Relaxed structures from a DFT study of the aqueous cleavage of the Hf-N bond of Hf(OH)3-NHHf(OH)3 (a cluster model of the oxidised surface of a nitride of Hf) by HF with H3O⁺; 3 further explicit waters, its parts already together

They can include metastable forms and fragments. Learned potentials proposed many of the starting structures.

The reactants' complex (1 F, 17 H, 2 Hf, 1 N and 10 O atoms, charge +1, singlet), relaxed in B3LYP-D4 in a continuum of water:
31
pbc="F F F"
O 1.265 -1.216 -1.903
Hf 2.276 -0.318 -0.414
O 2.084 -1.891 0.863
O 4.212 0.05 -0.283
N 0.888 0.771 0.936
Hf -1.315 0.211 0.987
O -1.704 0.794 2.795
O -1.218 -0.845 -0.961
O -1.802 1.871 -0.05
F -3.136 -2.458 -0.933
O -3.208 -0.92 0.93
O 2.076 1.533 -1.668
O -0.377 -1.719 1.743
O -0.328 2.319 -2.27
H 1.386 -1.009 -2.841
H 2.724 -2.126 1.55
H 4.889 0.146 -0.967
H 1.227 0.641 1.896
H -2.003 0.919 3.7
H -0.36 -1.063 -1.417
H 1.146 1.85 -1.928
H 0.935 1.78 0.76
H -0.71 1.788 -2.985
H -1.899 -1.581 -1.104
H -3.571 -1.273 1.757
H -2.018 2.712 0.378
H 2.595 2.32 -1.437
H -3.286 -1.651 0.174
H 0.58 -1.896 1.47
H -0.439 -1.887 2.696
H -0.907 2.151 -1.477

The products' complex (1 F, 17 H, 2 Hf, 1 N and 10 O atoms, charge +1, singlet), relaxed in B3LYP-D4 in a continuum of water:
31
pbc="F F F"
O -1.41 1.669 -0.357
Hf -0.476 0.806 -1.923
O -1.67 -0.855 -1.725
O -0.741 1.147 -3.856
N 0.788 2.819 -1.933
Hf -0.521 -1.629 2.279
O 0.76 -1.938 0.462
O -0.211 0.514 1.738
O -0.547 -3.606 2.404
F -2.028 -1.248 3.519
O 1.003 -1.316 3.545
O -2.142 -1.476 0.727
O 1.266 -0.095 -1.357
O 2.226 1.207 0.886
H -1.59 2.613 -0.245
H -1.659 -1.61 -2.329
H -0.953 1.962 -4.331
H 1.207 3.01 -1.018
H 0.962 -1.251 -0.245
H 0.729 0.797 1.553
H -0.094 -4.398 2.094
H -1.962 -1.256 -0.255
H 1.362 -0.461 3.82
H 2.039 0.754 0.03
H -0.755 0.95 1.023
H 0.735 -2.804 0.028
H 1.559 2.79 -2.606
H 1.931 -0.377 -2.004
H -2.986 -1.062 0.961
H 0.226 3.641 -2.173
H 2.95 0.703 1.289

An intermediate (1 F, 17 H, 2 Hf, 1 N and 10 O atoms, charge +1, singlet), relaxed in B3LYP-D4 in a continuum of water:
31
pbc="F F F"
O -1.104 3.723 -1.387
Hf -0.783 2.002 -0.459
O -1.096 1.604 1.489
O -2.325 0.917 -1.191
N 0.673 0.578 -1.29
Hf 1.901 -0.814 0.122
O 0.216 -0.721 1.578
O 2.617 0.893 0.97
O 2.639 -2.305 1.213
F 3.26 -0.971 -1.322
O 0.568 -2.309 -0.927
O -2.001 -1.743 -1.124
O 1.161 2.945 0.269
O -1.73 -2.537 1.485
H -0.898 4.623 -1.098
H -0.267 0.145 1.681
H -2.831 1.154 -1.982
H 2.95 0.925 1.879
H -0.918 2.231 2.205
H -2.02 -2.319 0.568
H 2.323 -2.912 1.895
H -2.526 -2.151 -1.829
H 0.635 -3.223 -0.606
H -0.41 -2.122 -1.061
H 1.407 1.101 -1.783
H -0.487 -1.433 1.589
H -2.159 -0.758 -1.181
H 1.642 3.531 -0.336
H 1.817 2.244 0.592
H 0.224 0.007 -2.013
H -2.478 -2.304 2.055
